Relaxed structures from a DFT study of a recoiling O atom in Al2O3; corundum structure, bonded to 4 Al, 190-atom cell at 0 K, 39° from pointing at a bonded neighbour, on a line that passes 0.2 Å from the O atom 2.9 Å ahead

They can include metastable forms, forms that only their symmetry keeps from distorting, and reference structures, such as a clean host or a free molecule. Many lattices were held, and may come from another functional. Learned potentials proposed many of the starting structures, and made any amorphous part.

A supercell after a recoil (76 Al and 114 O atoms), relaxed in r2SCAN:
190
Lattice="11.8813 -1.3719 -4.3244 -7.1288 -9.6036 -4.3244 -4.7525 10.9755 -4.3244" pbc="T T T"
Al 0.106 0.058 -11.056
Al 0.105 -2.697 -10.552
Al -2.28 1.433 -10.564
Al 2.482 1.449 -10.561
O 3.211 -5.317 -9.722
O 1.037 -4.053 -9.712
O -1.545 -2.789 -9.72
O 3.219 -2.792 -9.72
O -3.933 -1.196 -9.707
O 0.831 -1.205 -9.735
O -6.109 0.064 -9.721
O -1.359 0.053 -9.737
O 3.4 0.062 -9.725
O -3.924 1.328 -9.721
O 0.826 1.321 -9.73
O -1.554 2.913 -9.73
O 3.198 2.914 -9.719
O 0.978 4.168 -9.736
O 3.114 5.41 -9.746
O 5.168 6.661 -9.248
Al 0.105 -5.428 -8.883
Al 4.849 -5.427 -8.883
Al -7.02 -1.311 -8.876
Al -2.278 -1.311 -8.878
Al 2.483 -1.308 -8.888
Al -4.65 2.805 -8.879
Al 0.088 2.795 -8.885
Al 4.847 2.799 -8.886
Al 2.457 6.917 -8.873
Al 4.85 -8.173 -8.411
Al -2.276 -4.057 -8.397
Al 2.48 -4.055 -8.404
Al -9.36 0.094 -8.405
Al -4.649 0.061 -8.395
Al 0.104 0.06 -8.412
Al 4.862 0.059 -8.402
Al -2.28 4.18 -8.402
Al 2.466 4.169 -8.423
Al 4.791 8.302 -8.334
O 3.933 -9.547 -7.569
O 1.75 -8.279 -7.566
O 6.489 -8.276 -7.569
O -0.62 -6.689 -7.565
O 4.131 -6.683 -7.567
O -3.19 -5.428 -7.556
O 1.566 -5.427 -7.562
O -0.624 -4.162 -7.563
O 4.14 -4.171 -7.557
O -7.748 -2.572 -7.556
O -2.999 -2.574 -7.555
O 1.758 -2.572 -7.569
O 6.512 -2.585 -7.552
O -10.286 -1.29 -7.556
O -0.812 -1.308 -7.567
O 3.943 -1.312 -7.561
O 6.505 -0.054 -7.558
O -7.739 -0.043 -7.556
O -3.002 -0.047 -7.563
O 1.754 -0.046 -7.573
O -5.378 1.541 -7.559
O -0.629 1.541 -7.573
O 4.129 1.544 -7.563
O -10.123 1.554 -7.559
O -7.943 2.811 -7.557
O -3.191 2.806 -7.563
O 1.554 2.806 -7.568
O 6.313 2.803 -7.563
O -5.38 4.058 -7.565
O -0.635 4.066 -7.562
O 4.127 4.082 -7.573
O 1.729 5.648 -7.564
O -3.002 5.661 -7.561
O -0.82 6.924 -7.562
O 1.73 8.189 -7.56
O 6.5 8.172 -7.596
O -5.375 -4.16 -7.55
O -5.564 -1.312 -7.55
O 6.561 5.634 -7.501
O 3.864 6.935 -7.467
O 4.11 9.786 -7.547
Al 7.139 -6.739 -6.779
Al -2.269 -6.797 -6.724
Al 2.47 -6.802 -6.72
Al -9.39 -2.683 -6.717
Al -4.639 -2.679 -6.697
Al 0.111 -2.677 -6.729
Al 4.863 -2.68 -6.718
Al -7.022 1.44 -6.715
Al -2.273 1.434 -6.727
Al 2.48 1.437 -6.729
Al 7.233 1.432 -6.725
Al -4.652 5.544 -6.728
Al 0.096 5.546 -6.722
Al 4.861 5.548 -6.711
Al 2.462 9.664 -6.707
Al -7.11 6.823 -6.263
Al -2.263 -9.532 -6.242
Al -4.644 -5.426 -6.239
Al 0.104 -5.424 -6.241
Al 4.827 -5.426 -6.23
Al -7.018 -1.309 -6.235
Al -2.272 -1.306 -6.24
Al 2.487 -1.308 -6.248
Al 7.232 -1.312 -6.236
Al -4.648 2.805 -6.237
Al 0.104 2.812 -6.246
Al 4.858 2.808 -6.244
Al 9.608 2.807 -6.244
Al -2.266 6.923 -6.239
Al 2.467 6.912 -6.215
O -3.887 -9.63 -5.393
O -6.294 -8.05 -5.404
O -1.538 -8.058 -5.402
O -3.732 -6.8 -5.401
O 1.018 -6.797 -5.4
O -6.29 -5.527 -5.391
O -1.549 -5.544 -5.414
O 3.195 -5.534 -5.398
O -3.913 -3.952 -5.387
O 0.839 -3.941 -5.41
O 5.578 -3.949 -5.408
O -6.106 -2.691 -5.388
O -1.352 -2.678 -5.403
O 3.397 -2.682 -5.399
O 8.159 -2.677 -5.393
O -3.91 -1.43 -5.391
O 0.845 -1.416 -5.422
O 5.584 -1.42 -5.399
O 10.33 -1.42 -5.407
O -6.291 0.167 -5.393
O -1.54 0.188 -5.42
O 3.213 0.174 -5.407
O 7.963 0.171 -5.402
O -3.732 1.433 -5.403
O 1.027 1.442 -5.412
O 5.777 1.434 -5.403
O 10.528 1.439 -5.4
O -6.295 2.691 -5.397
O -1.543 2.705 -5.404
O 3.21 2.7 -5.404
O 7.963 2.698 -5.402
O -3.916 4.284 -5.4
O 0.832 4.288 -5.397
O 5.582 4.284 -5.393
O -6.106 5.52 -5.42
O 3.394 5.541 -5.38
O -1.35 5.552 -5.4
O -3.896 6.798 -5.379
O 0.829 6.81 -5.391
O -1.527 8.406 -5.401
O -3.65 9.72 -5.389
Al -4.647 -8.162 -4.559
Al -2.256 -4.06 -4.569
Al 2.473 -4.05 -4.555
Al -4.643 0.046 -4.562
Al 0.118 0.075 -4.585
Al 4.857 0.065 -4.561
Al 9.611 0.064 -4.566
Al -2.27 4.185 -4.56
Al 2.479 4.176 -4.554
Al -4.528 8.317 -4.535
Al -2.275 -6.805 -4.083
Al 0.101 -2.684 -4.091
Al 4.846 -2.675 -4.076
Al 2.49 1.441 -4.084
Al 7.232 1.433 -4.083
Al -2.266 1.45 -4.095
Al -4.644 5.547 -4.073
Al 0.11 5.551 -4.075
Al -4.681 -2.759 -4.019
O -0.816 -4.113 -3.298
O -0.598 -1.129 -3.332
O -3.191 0.08 -3.254
O -3.032 -5.331 -3.246
O -2.986 -2.8 -3.202
O 1.74 -2.783 -3.23
O 4.127 -1.193 -3.24
O 1.58 0.08 -3.243
O 6.315 0.063 -3.238
O -0.623 1.346 -3.244
O 4.135 1.331 -3.244
O -3 2.918 -3.239
O 1.754 2.92 -3.239
O -0.81 4.184 -3.236
O -2.991 5.439 -3.233
Al -2.249 -1.252 -2.469
Al 2.491 -1.295 -2.397
Al 0.106 2.813 -2.404
Al 0.118 0.077 -1.926
O -1.016 -2.388 -1.552
